Relaxed surfaces of Ni5Pd4 (I4/mmm)

Miller indices refer to the conventional cell with roughly a = 7.9 Å, c = 3.8 Å. A slab's termination, or an adsorbate's site, needn't be the most stable one. Unless it was free, the lattice is the bulk crystal's, which may come from another functional.

A (301) slab (20 Ni and 16 Pd atoms, net moment 21 μB), relaxed in RPBE:
36
Lattice="7.9573 0 0 3.9787 6.9584 0 0 0 20.9716" pbc="T T F"
Pd 7.957 3.128 7.12
Pd 1.426 0.711 7.213
Pd 6.531 0.711 7.213
Pd 3.979 5.279 7.244
Ni 3.979 0.811 7.301
Ni 2.729 2.994 7.343
Ni 5.228 2.994 7.343
Ni 6.652 5.389 7.294
Ni 9.262 5.389 7.294
Pd 7.957 6.22 9.327
Ni 2.682 1.543 9.378
Ni 5.275 1.543 9.378
Pd 6.537 3.833 9.419
Pd 9.378 3.833 9.419
Ni 3.979 3.869 9.412
Ni 5.247 6.128 9.431
Ni 10.667 6.128 9.431
Pd 7.957 1.459 9.478
Pd 3.979 2.377 11.493
Ni 2.71 4.666 11.54
Ni 5.247 4.666 11.54
Pd 2.558 0.004 11.553
Pd 5.399 0.004 11.553
Ni 6.661 2.293 11.593
Ni 9.254 2.293 11.593
Pd 7.957 4.574 11.644
Ni 3.979 6.925 11.56
Ni 1.25 0.842 13.628
Ni 6.708 0.842 13.628
Ni 7.957 3.025 13.671
Ni 6.652 5.405 13.678
Ni 9.262 5.405 13.678
Pd 3.979 5.515 13.728
Pd 2.552 3.125 13.759
Pd 5.405 3.125 13.759
Pd 3.979 0.708 13.851

A (301) slab with H added as an adsorbate (1 H, 20 Ni and 16 Pd atoms, net moment 20.2 μB), relaxed in RPBE with the first 18 atoms held:
37
Lattice="7.9573 0 0 3.9787 6.9584 0 0 0 20.9716" pbc="T T F"
Pd 7.957 3.128 5.87
Pd 1.426 0.711 5.963
Pd 6.531 0.711 5.963
Pd 3.979 5.279 5.994
Ni 6.652 5.389 6.044
Ni 9.262 5.389 6.044
Ni 3.979 0.811 6.051
Ni 2.729 2.994 6.093
Ni 5.228 2.994 6.093
Ni 2.682 1.543 8.128
Ni 5.275 1.543 8.128
Pd 7.957 6.22 8.077
Pd 7.957 1.459 8.228
Pd 6.537 3.833 8.169
Pd 9.378 3.833 8.169
Ni 3.979 3.869 8.162
Ni 5.247 6.128 8.181
Ni 10.667 6.128 8.181
Pd 3.979 2.371 10.239
Pd 2.557 0 10.317
Pd 5.401 0 10.317
Ni 6.662 2.288 10.341
Ni 9.253 2.288 10.341
Ni 2.709 4.664 10.287
Ni 5.248 4.664 10.287
Ni 3.979 6.921 10.304
Pd 7.957 4.566 10.406
Ni 1.26 0.828 12.403
Ni 6.697 0.828 12.403
Ni 7.957 3.03 12.443
Ni 6.651 5.402 12.439
Ni 9.264 5.402 12.439
Pd 2.564 3.128 12.499
Pd 5.393 3.128 12.499
Pd 3.979 5.499 12.47
Pd 3.979 0.705 12.607
H 7.957 1.556 13.329

A (301) slab with H added as an adsorbate (1 H, 20 Ni and 16 Pd atoms, net moment 20 μB), relaxed in RPBE with the first 18 atoms held:
37
Lattice="7.9573 0 0 3.9787 6.9584 0 0 0 20.9716" pbc="T T F"
Pd 7.957 3.128 5.87
Pd 1.426 0.711 5.963
Pd 6.531 0.711 5.963
Pd 3.979 5.279 5.994
Ni 6.652 5.389 6.044
Ni 9.262 5.389 6.044
Ni 3.979 0.811 6.051
Ni 2.729 2.994 6.093
Ni 5.228 2.994 6.093
Ni 2.682 1.543 8.128
Ni 5.275 1.543 8.128
Pd 7.957 6.22 8.077
Pd 7.957 1.459 8.228
Pd 6.537 3.833 8.169
Pd 9.378 3.833 8.169
Ni 3.979 3.869 8.162
Ni 5.247 6.128 8.181
Ni 10.667 6.128 8.181
Pd 3.979 2.371 10.247
Ni 6.661 2.288 10.342
Ni 9.254 2.288 10.342
Ni 2.707 4.663 10.295
Ni 5.251 4.663 10.295
Ni 3.979 6.92 10.306
Pd 6.538 6.955 10.308
Pd 9.376 6.955 10.308
Pd 7.957 4.57 10.399
Ni 1.245 0.84 12.381
Ni 6.713 0.84 12.381
Ni 7.957 3.004 12.419
Pd 2.553 3.126 12.501
Pd 5.404 3.126 12.501
Ni 6.644 5.399 12.461
Ni 9.271 5.399 12.461
Pd 3.979 5.512 12.472
Pd 3.979 0.745 12.638
H 7.957 6.036 13.352

A (301) slab with H added as an adsorbate (1 H, 20 Ni and 16 Pd atoms, net moment 20.1 μB), relaxed in RPBE with the first 18 atoms held:
37
Lattice="7.9573 0 0 3.9787 6.9584 0 0 0 20.9716" pbc="T T F"
Pd 7.957 3.128 5.87
Pd 1.426 0.711 5.963
Pd 6.531 0.711 5.963
Pd 3.979 5.279 5.994
Ni 6.652 5.389 6.044
Ni 9.262 5.389 6.044
Ni 3.979 0.811 6.051
Ni 2.729 2.994 6.093
Ni 5.228 2.994 6.093
Ni 2.682 1.543 8.128
Ni 5.275 1.543 8.128
Pd 7.957 6.22 8.077
Pd 7.957 1.459 8.228
Pd 6.537 3.833 8.169
Pd 9.378 3.833 8.169
Ni 3.979 3.869 8.162
Ni 5.247 6.128 8.181
Ni 10.667 6.128 8.181
Pd 3.977 2.378 10.249
Pd 2.554 0.001 10.315
Pd 5.397 0.002 10.301
Ni 6.664 2.291 10.343
Ni 9.254 2.292 10.345
Ni 2.711 4.667 10.291
Ni 5.248 4.666 10.286
Ni 3.979 6.925 10.307
Pd 7.954 4.567 10.404
Ni 1.253 0.839 12.414
Ni 6.696 0.822 12.374
Ni 6.657 5.405 12.436
Ni 9.278 5.414 12.427
Ni 7.961 3.022 12.451
Pd 5.413 3.125 12.499
Pd 3.991 5.508 12.469
Pd 3.998 0.7 12.606
Pd 2.578 3.129 12.555
H 9.129 2.228 13.392

A (301) slab with S added as an adsorbate (20 Ni, 16 Pd and 1 S atoms, net moment 19.9 μB), relaxed in RPBE with the first 18 atoms held:
37
Lattice="7.9573 0 0 3.9787 6.9584 0 0 0 20.9716" pbc="T T F"
Pd 7.957 3.128 5.87
Pd 1.426 0.711 5.963
Pd 6.531 0.711 5.963
Pd 3.979 5.279 5.994
Ni 6.652 5.389 6.044
Ni 9.262 5.389 6.044
Ni 3.979 0.811 6.051
Ni 2.729 2.994 6.093
Ni 5.228 2.994 6.093
Ni 2.682 1.543 8.128
Ni 5.275 1.543 8.128
Pd 7.957 6.22 8.077
Pd 7.957 1.459 8.228
Pd 6.537 3.833 8.169
Pd 9.378 3.833 8.169
Ni 3.979 3.869 8.162
Ni 5.247 6.128 8.181
Ni 10.667 6.128 8.181
Pd 3.979 2.369 10.239
Ni 6.668 2.286 10.346
Ni 9.247 2.286 10.346
Ni 2.709 4.663 10.289
Ni 5.248 4.663 10.289
Ni 3.979 6.921 10.311
Pd 6.537 6.957 10.314
Pd 9.377 6.957 10.314
Pd 7.957 4.567 10.397
Ni 1.307 0.781 12.448
Ni 6.65 0.781 12.448
Ni 6.648 5.4 12.428
Ni 9.266 5.4 12.428
Pd 2.576 3.12 12.503
Pd 5.382 3.12 12.503
Ni 7.957 3.122 12.497
Pd 3.979 5.473 12.472
Pd 3.979 0.694 12.598
S 7.957 1.562 13.973

A (301) slab with S added as an adsorbate (20 Ni, 16 Pd and 1 S atoms, net moment 19.8 μB), relaxed in RPBE with the first 18 atoms held:
37
Lattice="7.9573 0 0 3.9787 6.9584 0 0 0 20.9716" pbc="T T F"
Pd 7.957 3.128 5.87
Pd 1.426 0.711 5.963
Pd 6.531 0.711 5.963
Pd 3.979 5.279 5.994
Ni 6.652 5.389 6.044
Ni 9.262 5.389 6.044
Ni 3.979 0.811 6.051
Ni 2.729 2.994 6.093
Ni 5.228 2.994 6.093
Ni 2.682 1.543 8.128
Ni 5.275 1.543 8.128
Pd 7.957 6.22 8.077
Pd 7.957 1.459 8.228
Pd 6.537 3.833 8.169
Pd 9.378 3.833 8.169
Ni 3.979 3.869 8.162
Ni 5.247 6.128 8.181
Ni 10.667 6.128 8.181
Pd 3.998 2.372 10.247
Pd 2.587 0.017 10.311
Ni 6.672 2.296 10.334
Ni 9.258 2.293 10.344
Ni 2.711 4.657 10.311
Ni 5.233 4.692 10.31
Ni 3.995 6.92 10.327
Pd 9.396 6.954 10.311
Pd 7.945 4.573 10.378
Ni 1.318 0.823 12.384
Ni 6.784 0.927 12.412
Ni 7.991 3.036 12.402
Ni 6.594 5.439 12.407
Pd 2.597 3.054 12.511
Pd 5.417 3.172 12.484
Ni 9.185 5.266 12.468
Pd 3.941 5.529 12.588
Pd 4.048 0.68 12.732
S 9.96 6.607 13.921

A (110) slab (10 Ni and 8 Pd atoms, net moment 11.2 μB), relaxed in r2SCAN:
18
Lattice="3.725 0 0 1.8625 5.528 0 0 0 23.3509" pbc="T T F"
Pd 1.862 1.744 7.102
Pd 3.725 3.784 7.102
Ni 0 0 7.405
Ni 1.862 0 8.904
Ni 3.725 1.847 8.894
Ni 1.862 3.681 8.894
Ni 0 0 10.667
Pd 1.862 1.762 10.685
Pd 3.725 3.766 10.685
Ni 1.862 0 12.684
Pd 3.725 1.762 12.666
Pd 1.862 3.766 12.666
Ni 0 0 14.447
Ni 1.862 1.847 14.457
Ni 3.725 3.681 14.457
Ni 1.862 0 15.946
Pd 3.725 1.744 16.249
Pd 1.862 3.784 16.249

A (301) slab (25 Ni and 20 Pd atoms, net moment 29.8 μB), relaxed in r2SCAN:
45
Lattice="7.8178 0 0 3.9089 6.8191 0 0 0 22.9863" pbc="T T F"
Pd 7.818 3.08 7.117
Pd 1.412 0.698 7.201
Pd 6.406 0.698 7.201
Pd 3.909 5.163 7.223
Ni 3.909 0.778 7.261
Ni 2.677 2.933 7.318
Ni 5.141 2.933 7.318
Ni 6.544 5.29 7.264
Ni 9.091 5.29 7.264
Ni 2.637 1.507 9.314
Ni 5.18 1.507 9.314
Ni 3.909 3.775 9.331
Ni 5.167 6.012 9.346
Ni 10.469 6.012 9.346
Pd 7.818 6.086 9.317
Pd 7.818 1.435 9.419
Pd 6.438 3.756 9.387
Pd 9.198 3.756 9.387
Pd 3.909 2.335 11.366
Ni 2.665 4.593 11.432
Ni 5.153 4.593 11.432
Ni 0 0 11.493
Pd 2.482 0 11.493
Pd 5.336 0 11.493
Ni 6.574 2.226 11.555
Ni 9.062 2.226 11.555
Pd 7.818 4.484 11.62
Ni 1.258 0.807 13.64
Ni 6.56 0.807 13.64
Pd 2.529 3.064 13.599
Pd 5.289 3.064 13.599
Pd 3.909 5.384 13.568
Pd 3.909 0.734 13.669
Ni 7.818 3.044 13.655
Ni 6.546 5.312 13.672
Ni 9.089 5.312 13.672
Ni 2.635 1.529 15.722
Ni 5.183 1.529 15.722
Ni 6.586 3.886 15.668
Ni 9.05 3.886 15.668
Ni 7.818 6.041 15.726
Pd 7.818 1.656 15.763
Pd 5.321 6.121 15.785
Pd 10.315 6.121 15.785
Pd 3.909 3.739 15.87

A (411) slab (35 Ni and 28 Pd atoms, net moment 40.4 μB), relaxed in r2SCAN:
63
Lattice="7.86 0 0 1.2399 8.5707 0 0 0 25.5017" pbc="T T F"
Pd 1.214 2.093 7.18
Pd 3.982 2.177 7.217
Ni 6.541 1.997 7.364
Ni 7.838 0.01 7.747
Ni 2.567 0.046 7.754
Ni 5.27 0.032 7.789
Pd 5.086 6.425 8.121
Pd 7.848 6.485 8.198
Ni 2.552 6.473 8.267
Pd 6.477 4.156 8.683
Pd 1.346 4.248 8.759
Ni 3.89 4.164 8.875
Ni 5.194 2.033 9.383
Ni 7.819 2.023 9.379
Ni 2.646 2.065 9.386
Pd 2.496 8.401 9.922
Ni 7.779 8.394 9.905
Pd 5.203 8.437 9.976
Pd 3.813 6.093 10.532
Ni 1.22 6.151 10.536
Pd 6.533 6.161 10.579
Ni 2.54 4.013 11.015
Ni 5.174 3.971 10.987
Ni 7.849 4.019 11.019
Pd 6.456 1.802 11.522
Ni 3.892 1.868 11.539
Pd 1.34 1.918 11.619
Pd 9.023 8.126 12.246
Ni 6.461 8.132 12.266
Pd 3.874 8.187 12.315
Ni 2.466 5.964 12.707
Ni 5.226 6.048 12.795
Ni 7.776 6.006 12.751
Pd 3.818 3.826 13.187
Ni 1.231 3.88 13.236
Pd 6.529 3.887 13.256
Pd 5.112 1.524 13.883
Ni 2.56 1.574 13.963
Pd 7.856 1.64 13.98
Ni 2.518 8.042 14.515
Ni 5.152 7.999 14.487
Ni 7.703 7.993 14.482
Pd 1.159 5.851 14.922
Pd 3.878 5.919 14.97
Ni 6.472 5.861 14.966
Pd 2.488 3.575 15.526
Pd 5.196 3.611 15.58
Ni 7.773 3.618 15.597
Ni 1.258 1.409 16.119
Ni 3.806 1.376 16.116
Ni 6.493 1.419 16.122
Ni 3.801 7.849 16.627
Pd 6.346 7.764 16.743
Pd 1.215 7.856 16.819
Ni 5.14 5.539 17.235
Pd 7.704 5.528 17.304
Pd 2.606 5.587 17.38
Ni 1.182 3.409 17.713
Ni 3.884 3.395 17.748
Ni 6.474 3.431 17.755
Ni 7.771 1.444 18.138
Pd 2.47 1.264 18.285
Pd 5.238 1.348 18.322

A (211) slab (50 Ni and 40 Pd atoms, net moment 57.9 μB), relaxed in r2SCAN:
90
Lattice="7.86 0 0 2.648 11.3622 0 0 0 27.1266" pbc="T T F"
Ni 2.548 10.817 7.432
Ni 5.227 10.823 7.404
Ni 8.033 10.801 7.409
Pd 3.993 1.444 7.98
Pd 1.225 1.511 8.038
Ni 6.541 1.474 8.101
Pd 5.304 6.873 8.052
Pd 2.516 7.054 8.102
Ni 7.866 7.048 8.217
Pd 5.325 3.739 8.735
Pd 6.607 9.223 8.723
Pd 3.909 9.231 8.82
Ni 9.194 9.231 8.836
Ni 7.876 3.591 8.933
Pd 2.57 3.689 8.855
Ni 7.913 11.326 9.689
Ni 2.69 11.357 9.726
Ni 5.219 11.36 9.712
Ni 6.635 5.641 9.762
Ni 1.331 5.66 9.77
Ni 3.849 5.705 9.821
Pd 6.584 2.036 10.572
Ni 1.319 2.061 10.559
Pd 3.896 2.064 10.626
Ni 2.638 7.731 10.594
Pd 5.225 7.726 10.646
Pd 7.925 7.712 10.596
Ni 2.635 4.285 11.393
Pd 7.937 4.274 11.419
Ni 3.971 9.943 11.376
Pd 9.267 9.96 11.361
Pd 5.197 4.296 11.452
Pd 6.527 9.96 11.452
Ni 2.646 0.608 12.25
Ni 7.941 0.607 12.214
Ni 5.201 0.613 12.329
Ni 3.969 6.299 12.299
Ni 9.246 6.289 12.288
Ni 6.542 6.293 12.357
Pd 1.406 2.612 13.064
Ni 3.976 2.633 13.146
Pd 2.722 8.301 13.095
Ni 5.298 8.315 13.14
Pd 6.534 2.654 13.201
Pd 7.86 8.326 13.22
Pd 2.734 4.839 13.925
Pd 4.056 10.529 13.907
Ni 5.292 4.86 13.98
Ni 6.618 10.541 13.986
Pd 9.194 10.554 14.032
Pd 7.862 4.881 14.062
Ni 2.726 1.2 14.77
Ni 5.299 1.195 14.828
Ni 7.882 1.204 14.839
Ni 4.067 6.88 14.798
Ni 6.622 6.885 14.877
Ni 9.187 6.886 14.912
Pd 1.332 3.22 15.708
Pd 4.071 3.197 15.675
Ni 6.633 3.208 15.733
Pd 5.389 8.896 15.674
Pd 2.649 8.895 15.766
Ni 7.945 8.913 15.75
Pd 5.373 5.429 16.5
Pd 3.991 11.144 16.531
Pd 6.691 11.13 16.481
Ni 9.278 11.125 16.533
Ni 7.949 5.432 16.567
Pd 2.685 5.457 16.554
Ni 5.419 1.788 17.306
Ni 7.937 1.833 17.356
Ni 2.633 1.852 17.365
Ni 4.004 7.53 17.437
Ni 6.697 7.496 17.415
Ni 9.226 7.498 17.4
Ni 1.392 3.903 18.193
Pd 6.698 3.804 18.272
Ni 2.722 9.624 18.29
Pd 8.007 9.625 18.307
Pd 3.943 3.754 18.392
Pd 5.309 9.633 18.403
Ni 1.403 0.445 18.909
Pd 6.752 0.439 19.025
Ni 2.728 6.019 19.026
Pd 3.964 0.62 19.074
Pd 5.275 6.049 19.146
Pd 8.043 5.983 19.089
Ni 6.689 8.032 19.722
Ni 9.368 8.039 19.695
Ni 3.883 8.054 19.718
